Relaxed structures: Pnma HfSi(001) on P21/m Y2S3(10-1)

6 cells of HfSi(001) on 2 of Y2S3(10-1), with [1-10] along [010]; the film is strained by +3.4% and −5.0% in the plane and +0.7% along its normal. The learned potential PET-MAD placed the film on the substrate, for up to three pairs of terminations. DFT then relaxed up to 6 Å on each side of the interface, with the rest of the substrate held and the rest of the film rigid, and the same atoms of each slab alone.

The interface (60 Hf, 72 S, 60 Si and 48 Y atoms), relaxed in r2SCAN+rVV10:
240
Lattice="-8.0295 0 0 -4.0147 -18.9253 0 0 0 46.08" pbc="T T F"
S -7.027 -10.72 6.997
S -3.013 -10.72 6.997
S -11.038 -15.993 7.131
S -7.023 -15.993 7.131
Y -7.027 -13.321 7.291
Y -3.012 -13.321 7.291
Y -9.037 -9.357 8.341
Y -5.022 -9.357 8.341
S -7.03 -7.564 8.677
S -3.015 -7.564 8.677
S -9.032 -13.448 8.825
S -5.017 -13.448 8.825
Y -9.031 -16.265 8.958
Y -5.016 -16.265 8.958
S -7.024 -2.815 9.832
S -3.009 -2.815 9.832
Y -7.029 -5.413 10.373
Y -3.015 -5.413 10.373
S -11.04 -15.445 10.691
S -7.025 -15.445 10.691
S -9.033 -10.669 10.71
S -5.018 -10.669 10.71
S -9.031 -18.299 10.893
S -5.016 -18.299 10.893
Y -5.016 -2.066 11.485
Y -1.002 -2.066 11.485
Y -9.033 -13.601 11.557
Y -5.019 -13.601 11.557
S -9.035 -4.754 11.916
S -5.02 -4.754 11.916
S -7.026 -7.419 12.274
S -3.011 -7.419 12.274
Y -7.025 -10.066 12.396
Y -3.01 -10.066 12.396
Y -11.039 -17.533 12.633
Y -7.024 -17.533 12.633
S -7.026 -12.706 13.034
S -3.011 -12.706 13.034
S -9.033 -15.564 13.438
S -5.018 -15.564 13.438
S -7.026 -1.361 13.393
S -3.011 -1.361 13.393
Y -9.033 -6.604 13.866
Y -5.018 -6.604 13.866
S -9.033 -9.498 14.286
S -5.018 -9.498 14.286
Y -11.04 -14.582 15.147
Y -7.026 -14.582 15.147
S -5.018 -4.109 15.183
S -1.004 -4.109 15.183
S -11.04 -17.533 15.438
S -7.026 -17.533 15.438
Y -7.026 -2.479 15.897
Y -3.011 -2.479 15.897
S -7.026 -6.842 15.969
S -3.011 -6.842 15.969
Y -7.026 -9.562 16.266
Y -3.011 -9.562 16.266
S -7.026 -12.182 16.462
S -3.011 -12.182 16.462
S -9.033 -14.838 16.975
S -5.018 -14.838 16.975
Y -9.033 -17.459 17.171
Y -5.018 -17.459 17.171
Y -9.033 -5.615 17.54
Y -5.018 -5.615 17.54
S -5.018 -1.253 17.468
S -1.004 -1.253 17.468
S -9.033 -9.487 17.999
S -5.018 -9.487 17.999
Y -9.033 -12.438 18.29
Y -5.018 -12.438 18.29
S -7.026 -3.986 18.254
S -3.011 -3.986 18.254
S -11.04 -17.522 19.151
S -7.026 -17.522 19.151
Y -7.026 -1.49 19.571
Y -3.011 -1.49 19.571
S -7.026 -11.456 19.999
S -3.011 -11.456 19.999
S -9.033 -6.734 20.044
S -5.018 -6.734 20.044
S -9.088 -14.317 20.269
S -4.971 -14.302 20.331
Y -9.028 -9.503 20.781
Y -5.022 -9.544 20.752
Y -9.18 -16.844 20.935
Y -4.989 -16.841 20.957
S -6.924 -3.453 21.448
S -2.862 -3.421 21.542
S -4.944 -0.616 21.472
S -1.011 -0.571 21.527
Y -7.068 -13.384 21.82
Y -2.946 -13.364 21.896
Y -6.981 -6.209 21.896
Y -2.97 -6.136 21.892
S -3.074 -8.777 22.398
S -7.154 -16.15 22.453
S -6.958 -8.825 22.482
S -9.026 -11.511 22.678
S -5.017 -11.741 22.809
S -11.097 -16.264 22.883
Y -4.972 -3.066 23.155
Y -0.797 -3.125 23.272
Y -7.14 -18.631 23.368
S -4.968 -5.586 23.632
S -8.962 -5.668 23.686
Y -2.975 -10.73 24.391
S -7.306 -13.568 24.479
Y -7.119 -10.796 24.639
Y -4.874 -14.463 24.722
S -10.509 -13.461 24.702
S -2.125 -1.486 24.893
Y -11.706 -18.762 25.004
S -5.824 -16.912 25.111
S -6.726 -2.51 25.143
Y -8.771 -15.604 25.249
S -9.214 -9.016 25.209
S -9.008 -18.364 25.293
S -5.038 -11.871 26.076
Hf -3.294 -0.479 27.198
Hf -3.147 -13.029 27.314
Si -8.507 -12.44 27.289
Si -6.434 -9.212 27.348
Hf -7.194 -6.807 27.349
Si -4.657 -6.065 27.325
Hf -5.384 -3.603 27.275
Si -10.686 -15.567 27.391
Hf -9.082 -9.944 27.435
Si -2.769 -2.98 27.395
Hf -5.204 -16.353 27.464
Si -4.616 -18.82 27.574
Si -7.66 -17.109 28.477
Si -5.606 -14.005 28.512
Hf -6.257 -11.49 28.53
Si -3.481 -10.725 28.529
Si -9.603 -7.627 28.534
Si -7.672 -4.542 28.481
Si -5.667 -1.344 28.518
Hf -2.432 -5.181 28.629
Hf -10.381 -17.789 28.674
Hf -8.374 -14.618 28.662
Hf -4.301 -8.253 28.67
Hf -0.47 -2.133 28.681
Hf -7.378 -8.806 29.949
Hf -5.463 -18.286 30.014
Si -6.139 -15.799 30.014
Hf -3.415 -15.127 29.978
Si -4.092 -12.637 29.959
Hf -9.389 -11.974 29.968
Si -2.053 -9.486 30.03
Si -8.133 -6.352 29.992
Hf -5.449 -5.668 29.975
Si -6.17 -3.198 29.968
Hf -3.476 -2.521 30.004
Si -4.133 -0.041 29.959
Si -11.14 -17.401 31.21
Si -9.115 -14.245 31.211
Si -7.075 -11.084 31.165
Si -5.093 -7.93 31.22
Si -3.118 -4.784 31.209
Si -1.114 -1.634 31.217
Hf -8.428 -16.728 31.252
Hf -6.397 -13.551 31.279
Hf -4.376 -10.398 31.265
Hf -2.388 -7.246 31.265
Hf -8.445 -4.112 31.255
Hf -6.424 -0.954 31.262
Si -4.621 -18.704 32.645
Hf -5.322 -16.226 32.57
Si -10.643 -15.55 32.645
Hf -3.315 -13.072 32.57
Si -8.636 -12.396 32.645
Hf -9.337 -9.918 32.57
Si -6.629 -9.242 32.645
Hf -7.33 -6.764 32.57
Si -4.621 -6.088 32.645
Hf -5.322 -3.61 32.57
Si -2.614 -2.933 32.645
Hf -3.315 -0.455 32.57
Si -7.631 -17.127 33.832
Si -5.624 -13.973 33.832
Si -3.616 -10.819 33.832
Si -9.639 -7.664 33.832
Si -7.631 -4.51 33.832
Si -5.624 -1.356 33.832
Hf -10.341 -17.803 33.907
Hf -8.334 -14.648 33.907
Hf -6.326 -11.494 33.907
Hf -4.319 -8.34 33.907
Hf -2.312 -5.186 33.907
Hf -8.334 -2.031 33.907
Hf -5.43 -18.301 35.205
Si -6.13 -15.827 35.241
Hf -3.422 -15.146 35.205
Si -4.122 -12.673 35.241
Hf -9.444 -11.992 35.205
Si -2.115 -9.518 35.241
Hf -7.437 -8.838 35.205
Si -8.137 -6.364 35.241
Hf -5.43 -5.684 35.205
Si -6.13 -3.21 35.241
Hf -3.422 -2.53 35.205
Si -4.122 -0.056 35.241
Si -11.159 -17.395 36.475
Hf -8.44 -16.722 36.499
Si -9.152 -14.241 36.475
Hf -6.432 -13.568 36.499
Si -7.144 -11.087 36.475
Hf -4.425 -10.414 36.499
Si -5.137 -7.933 36.475
Hf -2.418 -7.26 36.499
Si -3.13 -4.779 36.475
Hf -8.44 -4.105 36.499
Si -1.122 -1.624 36.475
Hf -6.432 -0.951 36.499
Hf -5.38 -16.239 37.8
Hf -3.373 -13.085 37.8
Hf -9.395 -9.931 37.8
Hf -7.387 -6.777 37.8
Hf -5.38 -3.623 37.8
Hf -3.373 -0.468 37.8
Si -4.64 -18.699 38.004
Si -10.662 -15.545 38.004
Si -8.655 -12.391 38.004
Si -6.647 -9.236 38.004
Si -4.64 -6.082 38.004
Si -2.632 -2.928 38.004
Hf -10.166 -17.892 38.993
Hf -8.159 -14.738 38.993
Hf -6.151 -11.584 38.993
Hf -4.144 -8.43 38.993
Hf -2.137 -5.275 38.993
Hf -8.159 -2.121 38.993
Si -7.592 -17.201 39.123
Si -5.584 -14.047 39.123
Si -3.577 -10.893 39.123
Si -9.599 -7.738 39.123
Si -7.592 -4.584 39.123
Si -5.584 -1.43 39.123

The strained slab of Pnma HfSi(001) alone (60 Hf and 60 Si atoms), relaxed in r2SCAN+rVV10:
120
Lattice="-8.0295 0 0 -4.0147 -18.9253 0 0 0 25.6" pbc="T T F"
Si -4.583 -18.751 6.883
Si -10.604 -15.597 6.883
Si -8.598 -12.443 6.883
Si -6.59 -9.289 6.883
Si -4.583 -6.134 6.883
Si -2.575 -2.98 6.883
Hf -5.132 -16.287 7.028
Hf -3.125 -13.133 7.028
Hf -9.147 -9.979 7.028
Hf -7.14 -6.825 7.028
Hf -5.132 -3.67 7.028
Hf -3.125 -0.516 7.028
Si -7.617 -17.096 8.02
Si -5.61 -13.942 8.021
Si -3.602 -10.787 8.02
Si -9.625 -7.633 8.02
Si -7.617 -4.479 8.02
Si -5.61 -1.325 8.02
Hf -10.409 -17.781 8.242
Hf -8.402 -14.627 8.242
Hf -6.394 -11.473 8.242
Hf -4.387 -8.318 8.242
Hf -2.38 -5.164 8.242
Hf -8.402 -2.01 8.242
Hf -5.435 -18.273 9.536
Hf -3.428 -15.119 9.536
Hf -9.45 -11.965 9.536
Hf -7.442 -8.811 9.536
Hf -5.435 -5.656 9.536
Hf -3.428 -2.502 9.536
Si -6.132 -15.789 9.559
Si -4.125 -12.635 9.559
Si -2.117 -9.481 9.559
Si -8.14 -6.326 9.559
Si -6.132 -3.172 9.559
Si -4.125 -0.018 9.559
Si -11.138 -17.378 10.79
Hf -8.434 -16.699 10.811
Si -9.131 -14.223 10.79
Hf -6.427 -13.544 10.811
Si -7.123 -11.069 10.79
Hf -4.419 -10.39 10.811
Si -5.116 -7.915 10.79
Hf -2.412 -7.236 10.811
Si -3.109 -4.761 10.79
Hf -8.434 -4.082 10.811
Si -1.101 -1.607 10.79
Hf -6.427 -0.928 10.811
Hf -5.329 -16.201 12.133
Hf -3.322 -13.047 12.133
Hf -9.344 -9.893 12.133
Hf -7.337 -6.738 12.133
Hf -5.329 -3.584 12.133
Hf -3.322 -0.43 12.133
Si -4.628 -18.679 12.208
Si -10.65 -15.525 12.208
Si -8.643 -12.371 12.208
Si -6.635 -9.216 12.208
Si -4.628 -6.062 12.208
Si -2.621 -2.908 12.208
Si -7.638 -17.102 13.395
Si -5.631 -13.947 13.395
Si -3.623 -10.793 13.395
Si -9.645 -7.639 13.395
Si -7.638 -4.485 13.395
Si -5.631 -1.331 13.395
Hf -10.348 -17.777 13.469
Hf -8.34 -14.623 13.469
Hf -6.333 -11.469 13.469
Hf -4.326 -8.315 13.469
Hf -2.318 -5.16 13.469
Hf -8.34 -2.006 13.469
Hf -5.436 -18.275 14.767
Si -6.136 -15.801 14.803
Hf -3.429 -15.121 14.767
Si -4.129 -12.647 14.803
Hf -9.451 -11.967 14.767
Si -2.122 -9.493 14.803
Hf -7.444 -8.813 14.767
Si -8.144 -6.339 14.803
Hf -5.436 -5.658 14.767
Si -6.136 -3.184 14.803
Hf -3.429 -2.504 14.767
Si -4.129 -0.03 14.803
Si -11.166 -17.37 16.038
Si -9.159 -14.216 16.038
Si -7.151 -11.062 16.038
Si -5.144 -7.907 16.038
Si -3.136 -4.753 16.038
Si -1.129 -1.599 16.038
Hf -8.447 -16.697 16.062
Hf -6.439 -13.543 16.062
Hf -4.432 -10.388 16.062
Hf -2.425 -7.234 16.062
Hf -8.447 -4.08 16.062
Hf -6.439 -0.926 16.062
Hf -5.387 -16.214 17.362
Hf -3.38 -13.06 17.362
Hf -9.402 -9.906 17.362
Hf -7.394 -6.751 17.362
Hf -5.387 -3.597 17.362
Hf -3.38 -0.443 17.362
Si -4.647 -18.674 17.566
Si -10.669 -15.519 17.566
Si -8.661 -12.365 17.566
Si -6.654 -9.211 17.566
Si -4.647 -6.057 17.566
Si -2.639 -2.902 17.566
Hf -10.173 -17.867 18.556
Hf -8.166 -14.713 18.556
Hf -6.158 -11.559 18.556
Hf -4.151 -8.404 18.556
Hf -2.144 -5.25 18.556
Hf -8.166 -2.096 18.556
Si -7.598 -17.175 18.686
Si -5.591 -14.021 18.686
Si -3.584 -10.867 18.686
Si -9.606 -7.713 18.686
Si -7.598 -4.559 18.686
Si -5.591 -1.404 18.686

The interface (60 Hf, 72 S, 60 Si and 48 Y atoms), relaxed in r2SCAN+rVV10:
240
Lattice="-8.0295 0 0 -4.0147 -18.9253 0 0 0 48" pbc="T T F"
S -9.035 -10.332 6.822
S -5.021 -10.332 6.822
Y -9.039 -12.702 8.05
Y -5.024 -12.702 8.05
Y -7.028 -9.392 8.334
Y -3.014 -9.392 8.334
S -7.027 -6.716 8.391
S -3.012 -6.716 8.391
S -9.035 -14.981 9.238
S -5.02 -14.981 9.238
S -7.031 -11.968 9.431
S -3.016 -11.968 9.431
Y -9.034 -6.372 10.082
Y -5.019 -6.372 10.082
S -9.034 -9.131 10.366
S -5.02 -9.131 10.366
Y -11.041 -14.387 11.017
Y -7.027 -14.387 11.017
S -5.018 -3.838 11.168
S -1.003 -3.838 11.168
S -11.041 -18.438 11.543
S -7.026 -18.438 11.543
Y -7.026 -2.244 12.099
Y -3.011 -2.244 12.099
S -7.027 -6.739 12.159
S -3.012 -6.739 12.159
Y -7.026 -9.493 12.337
Y -3.012 -9.493 12.337
S -7.025 -12.16 12.615
S -3.01 -12.16 12.615
S -9.033 -14.965 12.81
S -5.018 -14.965 12.81
Y -9.033 -17.645 13.142
Y -5.018 -17.645 13.142
Y -9.033 -5.552 13.69
Y -5.019 -5.552 13.69
S -5.02 -1.345 13.783
S -1.005 -1.345 13.783
S -9.033 -9.487 14.099
S -5.018 -9.487 14.099
Y -9.033 -12.438 14.39
Y -5.018 -12.438 14.39
S -7.026 -3.986 14.354
S -3.011 -3.986 14.354
S -11.04 -17.522 15.251
S -7.026 -17.522 15.251
Y -7.026 -1.49 15.671
Y -3.011 -1.49 15.671
S -7.026 -11.456 16.099
S -3.011 -11.456 16.099
S -9.033 -6.734 16.143
S -5.018 -6.734 16.143
S -9.033 -14.314 16.503
S -5.018 -14.314 16.503
Y -9.033 -9.575 16.874
Y -5.018 -9.575 16.874
Y -9.033 -16.913 17.175
Y -5.018 -16.913 17.175
S -5.018 -0.693 17.271
S -1.004 -0.693 17.271
S -7.026 -3.354 17.701
S -3.011 -3.354 17.701
Y -7.026 -6.059 17.798
Y -3.011 -6.059 17.798
Y -7.026 -13.398 18.099
Y -3.011 -13.398 18.099
S -7.026 -8.659 18.47
S -3.011 -8.659 18.47
S -11.04 -16.238 18.829
S -7.026 -16.238 18.829
S -9.033 -11.517 18.874
S -5.018 -11.517 18.874
Y -5.018 -2.557 19.302
Y -1.004 -2.557 19.302
S -9.033 -5.45 19.722
S -5.018 -5.45 19.722
Y -7.026 -10.535 20.583
Y -3.011 -10.535 20.583
S -5.018 -0.062 20.619
S -1.004 -0.062 20.619
S -7.026 -13.486 20.874
S -3.011 -13.486 20.874
S -3.012 -2.682 21.211
S -7.026 -2.65 21.201
Y -11.04 -17.416 21.303
Y -7.029 -17.41 21.296
Y -7.028 -5.244 21.83
S -2.942 -8.042 21.923
Y -3.003 -5.281 21.864
S -5.02 -10.838 22.342
S -9.025 -10.802 22.357
S -7.061 -7.908 22.393
Y -9.051 -13.457 22.642
Y -5.012 -13.496 22.594
S -5.033 -16.22 22.849
S -9.03 -16.207 22.871
Y -5.022 -1.757 22.888
Y -1.003 -1.755 22.889
S -5.024 -4.482 23.437
S -0.995 -4.474 23.448
Y -4.857 -8.549 23.729
S -3.01 -0.166 23.84
S -7.031 -0.146 23.821
Y -9.176 -8.56 23.9
S -7.106 -13.742 24.614
S -2.98 -13.715 24.608
Y -11.07 -16.487 24.89
Y -7.029 -16.541 24.927
S -3.094 -7.435 25.32
S -9.072 -10.73 25.616
S -5.013 -10.43 25.628
Y -5.1 -13.336 26.349
S -5.016 -16.003 26.587
S -9.072 -16.395 26.669
Y -8.959 -13.296 26.806
Y -7.1 -9.902 27.103
Y -2.853 -9.363 27.127
S -8.266 -7.614 27.206
S -3.248 -12.154 27.775
S -6.776 -12.271 28.158
Hf -8.856 -17.061 29.281
Si -6.282 -17.745 29.377
Si -4.432 -8.346 29.374
Hf -7.04 -7.481 29.415
Si -6.289 -5.06 29.429
Si -8.295 -1.937 29.383
Si -8.258 -14.633 29.501
Hf -4.916 -10.908 29.516
Hf -8.848 -4.397 29.516
Hf -2.826 -1.271 29.519
Hf -10.835 -13.849 29.639
Si -10.05 -11.307 29.579
Si -11.293 -16.232 30.5
Si -3.305 -3.61 30.532
Si -5.292 -0.426 30.478
Si -7.339 -9.835 30.573
Si -9.35 -6.682 30.637
Hf -4.084 -18.682 30.737
Si -5.218 -13.143 30.726
Hf -7.899 -12.406 30.696
Hf -4.096 -6.092 30.71
Hf -6.022 -15.581 30.758
Hf -2.142 -9.108 30.755
Hf -6.09 -2.886 30.759
Hf -7.111 -18.194 32.039
Si -9.806 -17.515 32.008
Hf -5.131 -8.706 32.039
Hf -1.103 -2.404 32.044
Hf -9.092 -15.045 32.066
Si -3.751 -14.382 32.127
Hf -3.072 -11.866 32.053
Si -5.804 -11.197 32.082
Si -7.839 -8.023 32.08
Hf -7.14 -5.537 32.067
Si -1.823 -4.87 32.093
Si -3.81 -1.741 32.058
Hf -4.078 -16.626 33.335
Si -6.787 -15.928 33.302
Si -8.777 -12.765 33.279
Hf -8.114 -10.283 33.338
Si -2.798 -9.599 33.298
Si -4.812 -6.452 33.287
Hf -4.106 -3.978 33.332
Si -6.808 -3.289 33.31
Hf -6.102 -0.817 33.318
Si -0.786 -0.156 33.3
Hf -6.077 -13.456 33.369
Hf -2.101 -7.115 33.357
Si -6.316 -17.765 34.728
Hf -9.024 -17.088 34.653
Si -8.323 -14.61 34.728
Hf -3.002 -13.934 34.653
Si -10.331 -11.456 34.728
Hf -5.01 -10.78 34.653
Si -4.309 -8.302 34.728
Hf -7.017 -7.626 34.653
Si -6.316 -5.148 34.728
Hf -0.995 -4.472 34.653
Si -8.323 -1.994 34.728
Hf -3.002 -1.317 34.653
Si -11.333 -16.188 35.915
Si -5.311 -13.034 35.915
Si -7.319 -9.88 35.915
Si -9.326 -6.725 35.915
Si -3.304 -3.571 35.915
Si -5.311 -0.417 35.915
Hf -4.006 -18.666 35.989
Hf -6.013 -15.512 35.989
Hf -8.021 -12.358 35.989
Hf -1.999 -9.204 35.989
Hf -4.006 -6.05 35.989
Hf -6.013 -2.895 35.989
Hf -7.124 -18.168 37.288
Si -9.832 -17.488 37.324
Hf -9.132 -15.014 37.288
Si -3.809 -14.334 37.324
Hf -3.11 -11.86 37.288
Si -5.817 -11.18 37.324
Hf -5.117 -8.706 37.288
Si -7.824 -8.025 37.324
Hf -7.124 -5.551 37.288
Si -1.802 -4.871 37.324
Hf -1.102 -2.397 37.288
Si -3.809 -1.717 37.324
Hf -4.112 -16.593 38.582
Si -6.832 -15.919 38.558
Hf -6.12 -13.438 38.582
Si -8.839 -12.765 38.558
Hf -8.127 -10.284 38.582
Si -2.817 -9.611 38.558
Hf -2.105 -7.13 38.582
Si -4.824 -6.457 38.558
Hf -4.112 -3.976 38.582
Si -6.832 -3.303 38.558
Hf -6.12 -0.822 38.582
Si -0.81 -0.148 38.558
Hf -9.082 -17.075 39.882
Hf -3.06 -13.921 39.882
Hf -5.067 -10.767 39.882
Hf -7.075 -7.613 39.882
Hf -1.053 -4.458 39.882
Hf -3.06 -1.304 39.882
Si -6.334 -17.77 40.087
Si -8.342 -14.616 40.087
Si -10.349 -11.462 40.087
Si -4.327 -8.307 40.087
Si -6.334 -5.153 40.087
Si -8.342 -1.999 40.087
Hf -11.861 -18.577 41.076
Hf -5.839 -15.423 41.076
Hf -7.846 -12.268 41.076
Hf -9.854 -9.114 41.076
Hf -3.831 -5.96 41.076
Hf -5.839 -2.806 41.076
Si -11.294 -16.114 41.206
Si -5.272 -12.96 41.206
Si -7.279 -9.806 41.206
Si -9.286 -6.651 41.206
Si -3.264 -3.497 41.206
Si -5.272 -0.343 41.206
